Relaxed structures from a DFT study of a vacancy of O next to interstitial H in Ga2O3 (C2/m)

They can include metastable forms and reference structures, such as a clean host or a free molecule. Learned potentials proposed many of the starting structures, and made any amorphous part.

A periodic cell (Ga68HO101, charge +1), relaxed in HSE06:
170
Lattice="-3.3507 -4.5598 -11.2842 -1.3888 -12.1593 5.641 -10.8679 6.0797 -5.6454" pbc="T T T"
Ga -13.513 1.518 -15.271
O -13.07 -4.56 -13.484
O -13.057 -1.522 -13.494
O -13.057 1.522 -13.494
Ga -10.202 -3.029 -12.957
Ga -10.177 -0.001 -12.954
O -9.198 -1.527 -12.655
O -9.238 -4.572 -12.516
Ga -13.42 -6.084 -12.331
Ga -13.418 -3.034 -12.339
Ga -13.395 0.001 -12.336
O -5.369 -4.555 -11.655
O -11.526 -6.06 -11.639
O -11.524 -3.053 -11.64
O -11.513 -0.006 -11.649
H -9.484 -4.645 -11.02
O -13.553 -7.59 -10.925
O -7.447 -6.074 -10.88
O -13.607 -4.555 -10.919
O -7.432 -3.044 -10.922
O -13.565 -1.528 -10.924
Ga -5.554 -6.082 -10.254
Ga -11.675 -10.635 -10.248
Ga -11.631 -7.585 -10.243
Ga -11.778 -4.559 -10.231
Ga -5.529 -3.041 -10.245
Ga -11.675 -1.516 -10.245
Ga -11.685 1.522 -10.238
O -9.7 -4.567 -10.033
O -9.728 -7.542 -9.891
O -3.641 -6.078 -9.912
O -9.758 -1.519 -9.908
O -9.773 1.525 -9.916
Ga -8.802 -9.1 -9.635
Ga -8.719 -2.99 -9.596
Ga -8.782 0.014 -9.624
Ga -8.577 -6.152 -9.235
O -12.018 -12.157 -9.089
O -12.005 -9.108 -9.093
O -5.913 -7.595 -9.079
O -12.017 -6.066 -9.082
O -5.886 -4.558 -9.085
O -11.99 -3.046 -9.083
O -5.91 -1.532 -9.08
O -12.017 -0.003 -9.083
O -12.017 3.045 -9.082
O -8.328 -12.179 -7.859
O -8.338 -9.134 -7.849
O -8.331 -3.032 -7.832
O -8.324 0.01 -7.848
Ga -5.445 -10.64 -7.309
Ga -11.569 -9.126 -7.316
Ga -5.426 -7.599 -7.317
Ga -11.573 -6.081 -7.307
Ga -5.41 -4.56 -7.319
Ga -11.565 -3.034 -7.301
Ga -5.438 -1.523 -7.308
Ga -11.568 0.005 -7.306
Ga -11.571 3.042 -7.304
O -10.549 -4.565 -7.089
O -4.457 -12.159 -7.016
O -10.578 -10.642 -7.017
O -4.457 -9.12 -7.014
O -10.569 -7.596 -7.036
O -4.438 -6.084 -7.016
O -4.444 -3.037 -7.013
O -10.576 -1.517 -7.015
O -10.579 1.523 -7.017
O -10.568 4.557 -7.023
Ga -8.67 -13.694 -6.699
Ga -8.667 -10.671 -6.704
Ga -2.531 -3.037 -6.69
Ga -8.673 -1.488 -6.677
Ga -8.671 1.531 -6.687
Ga -8.696 -7.68 -6.637
Ga -8.682 -4.511 -6.644
O -6.807 -7.569 -6.056
O -6.798 -4.593 -6.06
O -6.782 -13.688 -6.012
O -6.787 -10.638 -6.007
O -12.901 -9.114 -6.012
O -12.903 -6.074 -6.012
O -6.782 -1.527 -6.005
O -6.78 1.515 -6.002
O -8.847 -6.081 -5.37
O -8.833 -12.165 -5.287
O -8.836 -9.123 -5.272
O -2.696 -4.558 -5.278
O -8.831 -3.042 -5.277
O -2.701 -1.517 -5.275
O -8.833 -0.001 -5.276
O -8.826 3.038 -5.281
Ga -6.95 -12.173 -4.598
Ga -6.951 -9.138 -4.588
Ga -13.071 -7.598 -4.6
Ga -6.922 -6.084 -4.631
Ga -6.936 -3.03 -4.594
Ga -6.94 0.004 -4.607
Ga -6.939 3.044 -4.603
O -5.016 -15.196 -4.273
O -5.043 -12.172 -4.27
O -5.049 -9.109 -4.282
O -11.149 -7.593 -4.292
O -5.025 -6.078 -4.287
O -11.144 -4.556 -4.312
O -5.033 -3.047 -4.284
O -11.161 -1.517 -4.274
O -11.165 1.524 -4.267
O -5.039 -0.007 -4.246
Ga -4.024 -13.678 -3.983
Ga -4.086 -10.64 -3.975
Ga -10.184 -9.117 -3.97
Ga -4.04 -7.599 -3.985
Ga -10.166 -6.074 -3.998
Ga -4.034 -4.56 -3.974
Ga -10.179 -3.033 -3.972
Ga -4.044 -1.528 -3.979
Ga -10.179 0.005 -3.976
Ga -10.17 3.042 -3.986
O -7.296 -7.593 -3.47
O -7.29 -4.571 -3.475
O -7.288 -10.651 -3.438
O -7.281 -1.513 -3.438
O -7.276 1.513 -3.439
O -3.581 -13.674 -2.204
O -3.595 -10.638 -2.211
O -9.705 -9.116 -2.207
O -3.581 -7.603 -2.213
O -9.704 -6.071 -2.225
O -3.593 -4.551 -2.199
O -9.699 -3.034 -2.209
O -3.619 -1.527 -2.193
O -3.618 1.495 -2.2
Ga -6.831 -10.644 -1.662
Ga -6.835 -7.604 -1.686
Ga -6.832 -4.579 -1.691
Ga -6.853 -1.551 -1.668
O -5.845 -12.163 -1.366
O -5.846 -9.12 -1.392
O -5.84 -6.09 -1.398
O -11.951 -4.552 -1.386
O -5.857 -3.056 -1.39
Ga -3.933 -9.117 -1.051
Ga -10.048 -7.592 -1.054
Ga -3.928 -6.078 -1.055
Ga -3.932 -12.158 -1.047
Ga -10.043 -4.553 -1.045
Ga -3.953 -3.036 -1.006
Ga -3.889 -0.024 -1.032
O -2.036 -9.128 -0.368
O -8.166 -7.598 -0.376
O -2.041 -6.082 -0.364
O -8.155 -4.554 -0.373
O -2.04 -3.04 -0.36
O -4.094 -10.642 0.359
O -4.09 -7.605 0.352
O -10.212 -6.076 0.351
O -4.096 -4.564 0.361
Ga -2.204 -10.638 1.042
Ga -2.207 -7.598 1.044
Ga -2.209 -4.561 1.042
O -6.419 -9.123 1.364
O -6.417 -6.076 1.362
Ga -5.433 -7.599 1.647
Ga -5.434 -10.644 1.657
O -2.533 -12.156 2.201
O -2.54 -9.123 2.2
O -2.549 -6.08 2.202
Ga -2.063 -12.156 3.973
Ga -2.087 -9.121 3.976

A periodic cell (Ga68HO101, charge +2, net moment 1 μB), relaxed in HSE06:
170
Lattice="-3.3507 -4.5598 -11.2842 -1.3888 -12.1593 5.641 -10.8679 6.0797 -5.6454" pbc="T T T"
Ga -13.501 1.517 -15.266
O -13.082 -4.555 -13.481
O -13.06 -1.522 -13.487
O -13.053 1.519 -13.491
Ga -10.23 -2.991 -12.922
Ga -10.176 0.013 -12.943
O -9.195 -1.516 -12.639
O -9.252 -4.559 -12.428
Ga -13.444 -6.077 -12.329
Ga -13.441 -3.029 -12.338
Ga -13.402 0.001 -12.334
O -5.346 -4.565 -11.656
O -11.549 -6.075 -11.639
O -11.552 -3.041 -11.639
O -11.515 -0.005 -11.643
O -7.409 -6.08 -10.96
O -13.569 -7.593 -10.916
O -13.611 -4.559 -10.921
O -7.412 -3.052 -10.923
O -13.573 -1.524 -10.92
Ga -5.516 -6.09 -10.253
Ga -11.763 -4.555 -10.27
Ga -11.665 -10.639 -10.245
Ga -11.681 -7.602 -10.245
O -9.708 -4.555 -10.165
Ga -5.527 -3.044 -10.232
Ga -11.684 -1.511 -10.236
Ga -11.686 1.517 -10.236
O -9.752 -7.588 -9.921
O -3.625 -6.08 -9.911
O -9.76 -1.524 -9.909
O -9.779 1.513 -9.906
Ga -8.726 -6.106 -9.677
Ga -8.774 -9.12 -9.614
Ga -8.732 -3.005 -9.629
Ga -8.782 0.005 -9.62
O -12.01 -12.153 -9.079
O -12.003 -9.112 -9.087
O -5.933 -7.584 -9.089
O -11.966 -6.059 -9.092
O -5.906 -4.576 -9.092
O -11.969 -3.059 -9.091
O -5.91 -1.539 -9.069
O -12.022 -0.005 -9.076
O -12.009 3.045 -9.082
H -8.307 -5.963 -8.143
O -8.319 -12.184 -7.858
O -8.343 -9.115 -7.822
O -8.358 -3.053 -7.843
O -8.315 0.014 -7.845
Ga -5.444 -13.683 -7.307
Ga -5.46 -10.636 -7.307
Ga -11.559 -9.119 -7.313
Ga -5.444 -7.594 -7.324
Ga -11.564 -6.077 -7.308
Ga -5.422 -4.56 -7.325
Ga -11.558 -3.037 -7.308
Ga -5.437 -1.527 -7.297
Ga -11.568 0.002 -7.3
Ga -11.553 3.038 -7.305
O -10.535 -7.586 -7.062
O -10.519 -4.57 -7.11
O -4.471 -12.155 -7.016
O -10.567 -10.634 -7.007
O -4.477 -9.114 -7.014
O -4.45 -6.083 -7.018
O -4.447 -3.045 -7.012
O -10.572 -1.519 -7.009
O -10.571 1.517 -7.01
O -10.551 4.553 -7.024
Ga -8.666 -13.693 -6.691
Ga -8.66 -10.691 -6.699
Ga -2.526 -3.04 -6.695
Ga -8.669 -1.473 -6.689
Ga -8.666 1.53 -6.669
Ga -8.727 -7.757 -6.517
Ga -8.715 -4.419 -6.532
O -6.837 -7.548 -6.07
O -6.823 -4.592 -6.07
O -6.781 -13.694 -6.007
O -6.795 -10.633 -5.996
O -12.891 -9.108 -6.013
O -12.891 -6.076 -6.018
O -6.789 -1.535 -5.995
O -6.775 1.512 -5.982
O -8.862 -6.075 -5.389
O -8.831 -12.173 -5.281
O -2.692 -4.556 -5.283
O -2.693 -1.518 -5.281
O -8.831 0.004 -5.266
O -8.814 3.034 -5.264
O -8.84 -9.158 -5.218
O -8.835 -3.001 -5.233
Ga -6.952 -12.182 -4.586
Ga -6.943 -9.16 -4.55
Ga -13.065 -7.602 -4.604
Ga -6.917 -6.082 -4.635
Ga -6.923 -3.01 -4.566
Ga -6.943 0.014 -4.596
Ga -6.933 3.046 -4.588
O -5.02 -15.207 -4.267
O -5.049 -12.173 -4.267
O -5.048 -9.113 -4.281
O -11.137 -7.599 -4.305
O -5.028 -6.079 -4.294
O -11.136 -4.553 -4.326
O -5.028 -3.046 -4.284
O -11.175 -1.505 -4.268
O -11.172 1.531 -4.264
O -5.045 -0.005 -4.228
Ga -4.043 -13.682 -3.977
Ga -4.084 -10.645 -3.974
Ga -4.045 -7.6 -3.983
Ga -10.173 -6.075 -3.99
Ga -4.033 -4.565 -3.99
Ga -4.039 -1.522 -3.998
Ga -10.186 0.012 -3.973
Ga -10.162 3.038 -3.978
Ga -10.206 -9.132 -3.93
Ga -10.208 -3.019 -3.945
O -7.293 -7.591 -3.472
O -7.285 -4.565 -3.475
O -7.285 -10.666 -3.417
O -7.26 -1.493 -3.41
O -7.261 1.511 -3.409
O -3.576 -13.676 -2.206
O -3.59 -10.644 -2.212
O -9.696 -9.119 -2.185
O -3.58 -7.607 -2.214
O -9.698 -6.072 -2.226
O -3.589 -4.564 -2.214
O -9.705 -3.028 -2.196
O -3.633 -1.511 -2.21
O -3.635 1.493 -2.199
Ga -6.832 -7.604 -1.684
Ga -6.829 -4.578 -1.685
Ga -6.826 -10.65 -1.642
Ga -6.877 -1.564 -1.637
O -5.843 -9.122 -1.392
O -5.838 -6.089 -1.397
O -11.946 -4.55 -1.39
O -5.85 -3.049 -1.381
O -5.843 -12.171 -1.348
Ga -3.926 -12.162 -1.05
Ga -3.928 -9.123 -1.056
Ga -3.927 -6.087 -1.055
Ga -3.924 -3.054 -1.062
Ga -10.037 -7.591 -1.041
Ga -10.044 -4.557 -1.044
Ga -3.838 -0.009 -1.033
O -2.028 -9.135 -0.375
O -8.157 -7.595 -0.368
O -2.044 -6.079 -0.362
O -8.158 -4.553 -0.372
O -2.033 -3.038 -0.372
O -4.088 -7.61 0.35
O -4.089 -10.647 0.358
O -10.205 -6.075 0.353
O -4.095 -4.554 0.356
Ga -2.202 -10.638 1.037
Ga -2.215 -7.594 1.047
Ga -2.212 -4.56 1.041
O -6.415 -9.124 1.367
O -6.406 -6.078 1.374
Ga -5.432 -10.644 1.65
Ga -5.427 -7.605 1.648
O -2.519 -12.159 2.198
O -2.537 -9.127 2.198
O -2.57 -6.073 2.204
Ga -2.041 -12.16 3.967
